Relaxed structures from a DFT study of CH3 adsorbed on Si-terminated NbSi2(10-12)

They can include metastable forms and reference structures, such as a clean host or a free molecule. Learned potentials proposed many of the starting structures, and made any amorphous part.

A slab (CH3Nb27Si60), relaxed in rev-vdW-DF2 with the first 45 atoms held:
91
Lattice="14.3393 0 0 -4.658 10.7008 0 0 0 22.5" pbc="T T F"
Si 10.837 1.617 6
Si 6.56 2.243 6.037
Si -0.275 5.184 6
Si 9.787 5.81 6.037
Si 2.952 8.751 6
Si -1.325 9.377 6.037
Si 13.782 0.504 6.487
Si 2.67 4.071 6.487
Si 5.897 7.638 6.487
Nb 8.364 0.541 6.881
Si 4.105 1.081 6.863
Nb 11.592 4.108 6.881
Si 7.332 4.648 6.863
Nb 0.479 7.674 6.881
Si 10.559 8.215 6.863
Nb 0.284 2.986 7.313
Nb 3.511 6.553 7.313
Nb 6.738 10.12 7.313
Nb 1.702 0.082 7.744
Nb 4.929 3.648 7.744
Nb 8.156 7.215 7.744
Si 9.119 3.031 7.763
Si -1.993 6.598 7.763
Si 1.234 10.165 7.763
Si 12.238 1.901 8.138
Si 1.126 5.468 8.138
Si 4.353 9.035 8.138
Si 6.803 2.023 8.588
Si 2.526 2.649 8.626
Si 10.03 5.59 8.588
Si 5.753 6.216 8.626
Si -1.082 9.157 8.588
Si 8.981 9.783 8.626
Si 9.748 0.911 9.076
Si -1.364 4.478 9.076
Si 1.863 8.045 9.076
Nb 4.331 0.947 9.47
Si 0.071 1.487 9.451
Nb 7.558 4.514 9.47
Si 3.298 5.054 9.451
Nb 10.785 8.081 9.47
Si 6.525 8.621 9.451
Nb 10.589 3.393 9.901
Nb -0.523 6.96 9.901
Nb 2.704 10.526 9.901
Nb 12.007 0.494 10.309
Si 5.1 3.437 10.315
Nb 0.897 4.059 10.301
Si 8.312 6.994 10.319
Nb 4.12 7.626 10.306
Si -2.801 10.559 10.332
Si 8.221 2.304 10.711
Si 11.448 5.871 10.708
Si 0.338 9.438 10.71
Si 12.831 3.075 11.184
Si 5.956 5.999 11.248
Si 1.719 6.633 11.17
Si 9.183 9.564 11.241
Si 4.953 10.206 11.179
Si 2.714 2.427 11.287
Si 8.938 4.902 11.709
Si -2.174 8.47 11.703
Si 5.685 1.326 11.763
Nb 0.296 1.385 12.031
Nb 3.53 4.964 12.023
Nb 6.767 8.518 12.033
Si 10.466 1.901 12.211
Si -0.657 5.466 12.215
Si 2.606 9.014 12.179
Nb 3.358 0.197 12.425
Nb 6.595 3.773 12.402
Nb 9.812 7.344 12.403
Si 12.266 0.222 12.949
Nb 7.969 0.883 12.866
Si 1.136 3.802 12.928
Nb 11.193 4.457 12.866
Si 4.4 7.357 12.949
Nb 0.084 8.009 12.861
Si 4.22 2.727 13.206
Si 7.418 6.204 13.208
Si -3.712 9.775 13.212
Si 12.78 2.58 13.578
Si 8.918 3.294 13.59
Si 1.722 6.184 13.571
Si -2.194 6.867 13.598
Si 4.93 9.731 13.577
Si 1.109 10.323 13.577
H 3.061 0.744 14.598
C 3.559 1.748 14.725
H 2.769 2.359 15.191
H 4.38 1.581 15.438

A slab (CH3Nb27Si60), relaxed in rev-vdW-DF2 with the first 45 atoms held:
91
Lattice="14.3393 0 0 -4.658 10.7008 0 0 0 22.5" pbc="T T F"
Si 10.837 1.617 6
Si 6.56 2.243 6.037
Si -0.275 5.184 6
Si 9.787 5.81 6.037
Si 2.952 8.751 6
Si -1.325 9.377 6.037
Si 13.782 0.504 6.487
Si 2.67 4.071 6.487
Si 5.897 7.638 6.487
Nb 8.364 0.541 6.881
Si 4.105 1.081 6.863
Nb 11.592 4.108 6.881
Si 7.332 4.648 6.863
Nb 0.479 7.674 6.881
Si 10.559 8.215 6.863
Nb 0.284 2.986 7.313
Nb 3.511 6.553 7.313
Nb 6.738 10.12 7.313
Nb 1.702 0.082 7.744
Nb 4.929 3.648 7.744
Nb 8.156 7.215 7.744
Si 9.119 3.031 7.763
Si -1.993 6.598 7.763
Si 1.234 10.165 7.763
Si 12.238 1.901 8.138
Si 1.126 5.468 8.138
Si 4.353 9.035 8.138
Si 6.803 2.023 8.588
Si 2.526 2.649 8.626
Si 10.03 5.59 8.588
Si 5.753 6.216 8.626
Si -1.082 9.157 8.588
Si 8.981 9.783 8.626
Si 9.748 0.911 9.076
Si -1.364 4.478 9.076
Si 1.863 8.045 9.076
Nb 4.331 0.947 9.47
Si 0.071 1.487 9.451
Nb 7.558 4.514 9.47
Si 3.298 5.054 9.451
Nb 10.785 8.081 9.47
Si 6.525 8.621 9.451
Nb 10.589 3.393 9.901
Nb -0.523 6.96 9.901
Nb 2.704 10.526 9.901
Nb 12.004 0.492 10.307
Si 5.08 3.426 10.318
Nb 0.892 4.058 10.311
Si 8.314 6.992 10.319
Nb 4.121 7.63 10.316
Si -2.804 10.555 10.32
Si 8.217 2.311 10.717
Si 11.444 5.872 10.712
Si 0.336 9.423 10.701
Si 2.731 2.432 11.239
Si 12.837 3.063 11.178
Si 1.724 6.634 11.189
Si 4.95 10.2 11.16
Si 5.948 6.005 11.258
Si 9.181 9.564 11.256
Si 5.716 1.332 11.72
Si 8.934 4.896 11.702
Si -2.181 8.459 11.709
Nb 0.313 1.378 12.035
Nb 3.537 4.949 12.035
Nb 6.767 8.515 12.03
Si 10.444 1.897 12.191
Si -0.657 5.453 12.212
Si 2.565 9.038 12.212
Nb 3.343 0.213 12.406
Nb 6.575 3.778 12.397
Nb 9.806 7.337 12.406
Nb 0.072 7.992 12.846
Si 12.263 0.23 12.939
Nb 7.98 0.879 12.877
Nb 11.184 4.437 12.859
Si 1.163 3.766 12.953
Si 4.378 7.352 12.96
Si 4.16 2.66 13.211
Si 7.436 6.204 13.2
Si -3.673 9.773 13.203
Si 4.97 9.731 13.537
Si 12.811 2.597 13.575
Si 8.909 3.318 13.604
Si 1.643 6.109 13.578
Si -2.202 6.854 13.595
Si 0.967 10.354 13.582
H 7.51 1.016 15.002
C 6.562 0.402 15.087
H 5.865 1.083 15.596
H 2.173 10.271 15.754

A slab (CH3Nb27Si60), relaxed in rev-vdW-DF2 with the first 45 atoms held:
91
Lattice="14.3393 0 0 -4.658 10.7008 0 0 0 22.5" pbc="T T F"
Si 10.837 1.617 6
Si 6.56 2.243 6.037
Si -0.275 5.184 6
Si 9.787 5.81 6.037
Si 2.952 8.751 6
Si -1.325 9.377 6.037
Si 13.782 0.504 6.487
Si 2.67 4.071 6.487
Si 5.897 7.638 6.487
Nb 8.364 0.541 6.881
Si 4.105 1.081 6.863
Nb 11.592 4.108 6.881
Si 7.332 4.648 6.863
Nb 0.479 7.674 6.881
Si 10.559 8.215 6.863
Nb 0.284 2.986 7.313
Nb 3.511 6.553 7.313
Nb 6.738 10.12 7.313
Nb 1.702 0.082 7.744
Nb 4.929 3.648 7.744
Nb 8.156 7.215 7.744
Si 9.119 3.031 7.763
Si -1.993 6.598 7.763
Si 1.234 10.165 7.763
Si 12.238 1.901 8.138
Si 1.126 5.468 8.138
Si 4.353 9.035 8.138
Si 6.803 2.023 8.588
Si 2.526 2.649 8.626
Si 10.03 5.59 8.588
Si 5.753 6.216 8.626
Si -1.082 9.157 8.588
Si 8.981 9.783 8.626
Si 9.748 0.911 9.076
Si -1.364 4.478 9.076
Si 1.863 8.045 9.076
Nb 4.331 0.947 9.47
Si 0.071 1.487 9.451
Nb 7.558 4.514 9.47
Si 3.298 5.054 9.451
Nb 10.785 8.081 9.47
Si 6.525 8.621 9.451
Nb 10.589 3.393 9.901
Nb -0.523 6.96 9.901
Nb 2.704 10.526 9.901
Nb 12.007 0.494 10.309
Si 5.1 3.437 10.315
Nb 0.898 4.059 10.302
Si 8.312 6.994 10.32
Nb 4.12 7.627 10.307
Si -2.801 10.559 10.332
Si 8.221 2.303 10.711
Si 11.448 5.871 10.708
Si 0.338 9.438 10.709
Si 12.832 3.075 11.185
Si 5.956 5.999 11.249
Si 1.72 6.634 11.171
Si 9.183 9.564 11.241
Si 4.954 10.207 11.18
Si 2.714 2.427 11.286
Si 8.938 4.902 11.709
Si -2.174 8.47 11.703
Si 5.685 1.326 11.763
Nb 0.297 1.386 12.032
Nb 3.53 4.964 12.023
Nb 6.767 8.518 12.033
Si 10.466 1.901 12.21
Si -0.657 5.466 12.213
Si 2.606 9.014 12.179
Nb 3.358 0.197 12.426
Nb 6.595 3.773 12.401
Nb 9.812 7.344 12.403
Si 12.267 0.223 12.949
Nb 7.969 0.884 12.866
Si 1.137 3.803 12.927
Nb 11.193 4.457 12.865
Si 4.4 7.355 12.95
Nb 0.083 8.009 12.861
Si 4.221 2.726 13.206
Si 7.418 6.204 13.208
Si -3.712 9.775 13.211
Si 12.78 2.582 13.579
Si 8.918 3.294 13.59
Si 1.723 6.186 13.572
Si -2.194 6.867 13.599
Si 4.926 9.728 13.576
Si 1.11 10.322 13.579
H 3.07 0.736 14.597
C 3.556 1.748 14.722
H 2.757 2.353 15.18
H 4.375 1.59 15.439

A slab (CH3Nb27Si60), relaxed in rev-vdW-DF2 with the first 45 atoms held:
91
Lattice="14.3393 0 0 -4.658 10.7008 0 0 0 22.5" pbc="T T F"
Si 10.837 1.617 6
Si 6.56 2.243 6.037
Si -0.275 5.184 6
Si 9.787 5.81 6.037
Si 2.952 8.751 6
Si -1.325 9.377 6.037
Si 13.782 0.504 6.487
Si 2.67 4.071 6.487
Si 5.897 7.638 6.487
Nb 8.364 0.541 6.881
Si 4.105 1.081 6.863
Nb 11.592 4.108 6.881
Si 7.332 4.648 6.863
Nb 0.479 7.674 6.881
Si 10.559 8.215 6.863
Nb 0.284 2.986 7.313
Nb 3.511 6.553 7.313
Nb 6.738 10.12 7.313
Nb 1.702 0.082 7.744
Nb 4.929 3.648 7.744
Nb 8.156 7.215 7.744
Si 9.119 3.031 7.763
Si -1.993 6.598 7.763
Si 1.234 10.165 7.763
Si 12.238 1.901 8.138
Si 1.126 5.468 8.138
Si 4.353 9.035 8.138
Si 6.803 2.023 8.588
Si 2.526 2.649 8.626
Si 10.03 5.59 8.588
Si 5.753 6.216 8.626
Si -1.082 9.157 8.588
Si 8.981 9.783 8.626
Si 9.748 0.911 9.076
Si -1.364 4.478 9.076
Si 1.863 8.045 9.076
Nb 4.331 0.947 9.47
Si 0.071 1.487 9.451
Nb 7.558 4.514 9.47
Si 3.298 5.054 9.451
Nb 10.785 8.081 9.47
Si 6.525 8.621 9.451
Nb 10.589 3.393 9.901
Nb -0.523 6.96 9.901
Nb 2.704 10.526 9.901
Nb 12.004 0.492 10.306
Si 5.084 3.426 10.323
Nb 0.892 4.063 10.308
Si 8.313 6.992 10.322
Nb 4.12 7.636 10.306
Si -2.8 10.559 10.324
Si 8.217 2.319 10.708
Si 11.448 5.871 10.712
Si 0.338 9.434 10.712
Si 12.835 3.067 11.175
Si 1.722 6.638 11.176
Si 4.965 10.209 11.18
Si 2.716 2.431 11.259
Si 5.947 6.001 11.258
Si 9.174 9.567 11.262
Si 5.711 1.331 11.705
Si 8.934 4.892 11.711
Si -2.175 8.46 11.708
Nb 0.303 1.381 12.042
Nb 3.531 4.951 12.038
Nb 6.762 8.515 12.026
Si 10.455 1.899 12.229
Si -0.649 5.471 12.218
Si 2.586 9.018 12.255
Nb 3.358 0.205 12.41
Nb 6.579 3.778 12.407
Nb 9.811 7.338 12.408
Nb 7.979 0.889 12.819
Si 12.219 0.236 12.942
Si 1.144 3.808 12.942
Nb 11.192 4.457 12.865
Si 4.403 7.383 12.916
Nb 0.083 8.026 12.87
Si 4.202 2.643 13.199
Si 7.433 6.202 13.206
Si -3.68 9.774 13.203
Si 12.834 2.63 13.572
Si 8.915 3.289 13.599
Si 1.729 6.198 13.574
Si -2.195 6.865 13.606
Si 1.037 10.439 13.593
Si 4.99 9.712 13.713
C 5.246 9.534 15.592
H 6.023 8.787 15.808
H 5.543 10.504 16.019
H 4.299 9.221 16.059

A slab (CH3Nb27Si60), relaxed in rev-vdW-DF2 with the first 45 atoms held:
91
Lattice="14.3393 0 0 -4.658 10.7008 0 0 0 22.5" pbc="T T F"
Si 10.837 1.617 6
Si 6.56 2.243 6.037
Si -0.275 5.184 6
Si 9.787 5.81 6.037
Si 2.952 8.751 6
Si -1.325 9.377 6.037
Si 13.782 0.504 6.487
Si 2.67 4.071 6.487
Si 5.897 7.638 6.487
Nb 8.364 0.541 6.881
Si 4.105 1.081 6.863
Nb 11.592 4.108 6.881
Si 7.332 4.648 6.863
Nb 0.479 7.674 6.881
Si 10.559 8.215 6.863
Nb 0.284 2.986 7.313
Nb 3.511 6.553 7.313
Nb 6.738 10.12 7.313
Nb 1.702 0.082 7.744
Nb 4.929 3.648 7.744
Nb 8.156 7.215 7.744
Si 9.119 3.031 7.763
Si -1.993 6.598 7.763
Si 1.234 10.165 7.763
Si 12.238 1.901 8.138
Si 1.126 5.468 8.138
Si 4.353 9.035 8.138
Si 6.803 2.023 8.588
Si 2.526 2.649 8.626
Si 10.03 5.59 8.588
Si 5.753 6.216 8.626
Si -1.082 9.157 8.588
Si 8.981 9.783 8.626
Si 9.748 0.911 9.076
Si -1.364 4.478 9.076
Si 1.863 8.045 9.076
Nb 4.331 0.947 9.47
Si 0.071 1.487 9.451
Nb 7.558 4.514 9.47
Si 3.298 5.054 9.451
Nb 10.785 8.081 9.47
Si 6.525 8.621 9.451
Nb 10.589 3.393 9.901
Nb -0.523 6.96 9.901
Nb 2.704 10.526 9.901
Nb 12.008 0.499 10.325
Si 5.08 3.421 10.322
Nb 0.893 4.061 10.308
Si 8.307 6.988 10.32
Nb 4.119 7.626 10.306
Si -2.8 10.558 10.322
Si 8.211 2.305 10.711
Si 11.45 5.873 10.706
Si 0.334 9.438 10.712
Si 12.856 3.118 11.184
Si 5.949 5.992 11.25
Si 1.723 6.636 11.177
Si 9.194 9.555 11.227
Si 4.952 10.202 11.189
Si 2.726 2.429 11.254
Si 5.706 1.325 11.713
Si 8.928 4.893 11.71
Si -2.173 8.466 11.697
Nb 0.305 1.381 12.039
Nb 3.532 4.946 12.034
Nb 6.756 8.499 12.04
Si 10.453 1.89 12.218
Si -0.65 5.47 12.21
Si 2.572 9.035 12.209
Nb 3.354 0.204 12.41
Nb 6.575 3.771 12.406
Nb 9.806 7.339 12.399
Nb 7.965 0.88 12.87
Si 1.169 3.787 12.939
Nb 11.176 4.467 12.875
Si 4.371 7.343 12.942
Nb 0.08 8.019 12.871
Si 12.295 0.11 12.954
Si 4.196 2.634 13.211
Si 7.419 6.193 13.209
Si -3.692 9.769 13.205
Si 12.668 2.377 13.474
Si 8.887 3.299 13.592
Si 1.717 6.179 13.571
Si -2.206 6.891 13.591
Si 4.874 9.689 13.579
Si 1.027 10.429 13.606
H 11.743 4.293 15.031
C 12.363 3.348 15.087
H -1.015 3.666 15.512
H 11.814 2.703 15.787
